Relaxed crystal structures

TbOsGa3 (Pm-3m), relaxed in PBE:
{"group": "Pm-3m", "cell": {"a": 6.447}, "sites": [["Tb", "3c", 0, 0.5, 0.5], ["Os", "3d", 0.5, 0, 0], ["Ga", "1b", 0.5, 0.5, 0.5], ["Ga", "8g", 0.2106, 0.2106, 0.2106]]}

TbCoGa5 (P4/mmm), relaxed in PBE:
{"group": "P4/mmm", "cell": {"a": 4.23, "c": 6.857}, "sites": [["Tb", "1a", 0, 0, 0], ["Co", "1b", 0, 0, 0.5], ["Ga", "1c", 0.5, 0.5, 0], ["Ga", "4i", 0, 0.5, 0.3118]]}

MnCoGa2 (I4/mmm), relaxed in PBE:
{"group": "I4/mmm", "cell": {"a": 3.9, "c": 6.77}, "sites": [["Mn", "2a", 0, 0, 0], ["Co", "2b", 0, 0, 0.5], ["Ga", "4d", 0, 0.5, 0.25]]}

LiCoGa2 (Fm-3m), relaxed in PBE:
{"group": "Fm-3m", "cell": {"a": 5.878}, "sites": [["Li", "4a", 0, 0, 0], ["Co", "4b", 0.5, 0.5, 0.5], ["Ga", "8c", 0.25, 0.25, 0.25]]}

LiRhGa2 (Fm-3m), relaxed in PBE:
{"group": "Fm-3m", "cell": {"a": 6.077}, "sites": [["Li", "4a", 0, 0, 0], ["Rh", "4b", 0.5, 0.5, 0.5], ["Ga", "8c", 0.25, 0.25, 0.25]]}

NiRuGa2 (Fm-3m), relaxed in PBE:
{"group": "Fm-3m", "cell": {"a": 5.959}, "sites": [["Ru", "4a", 0, 0, 0], ["Ni", "4b", 0.5, 0.5, 0.5], ["Ga", "8c", 0.25, 0.25, 0.25]]}

Rh2Ga2Ge (P-4c2), relaxed in PBE:
{"group": "P-4c2", "cell": {"a": 5.789, "c": 9.437}, "sites": [["Rh", "2b", 0.5, 0.5, 0.25], ["Rh", "2c", 0, 0, 0], ["Rh", "4i", 0, 0.5, 0.1298], ["Ge", "4e", 0.1775, 0.1775, 0.25], ["Ga", "8j", 0.3503, 0.2214, 0.5815]]}

PtGa2 (Fm-3m), relaxed in PBE:
{"group": "Fm-3m", "cell": {"a": 6.008}, "sites": [["Pt", "4a", 0, 0, 0], ["Ga", "8c", 0.25, 0.25, 0.25]]}

PtGaSi (F-43m), relaxed in PBE:
{"group": "F-43m", "cell": {"a": 5.907}, "sites": [["Pt", "4a", 0, 0, 0], ["Ga", "4c", 0.25, 0.25, 0.25], ["Si", "4d", 0.75, 0.75, 0.75]]}

Li3Ni2Ga3 (I-42d), relaxed in PBE:
{"group": "I-42d", "cell": {"a": 5.928, "c": 11.762}, "sites": [["Li", "4a", 0, 0, 0], ["Ga", "4b", 0, 0, 0.5], ["Ga", "8c", 0, 0, 0.2444], ["Ni", "8d", 0.2659, 0.25, 0.125], ["Li", "8d", 0.751, 0.25, 0.125]]}

Li3Ni2Ga3 (Pn-3m), relaxed in PBE:
{"group": "Pn-3m", "origin": 2, "cell": {"a": 5.902}, "sites": [["Li", "2a", 0.25, 0.25, 0.25], ["Ni", "4b", 0, 0, 0], ["Li", "4c", 0.5, 0.5, 0.5], ["Ga", "6d", 0.25, 0.75, 0.75]]}

Li2Ni2ZnGa3 (Pn-3m), relaxed in PBE:
{"group": "Pn-3m", "origin": 2, "cell": {"a": 5.902}, "sites": [["Zn", "2a", 0.25, 0.25, 0.25], ["Ni", "4b", 0, 0, 0], ["Li", "4c", 0.5, 0.5, 0.5], ["Ga", "6d", 0.25, 0.75, 0.75]]}
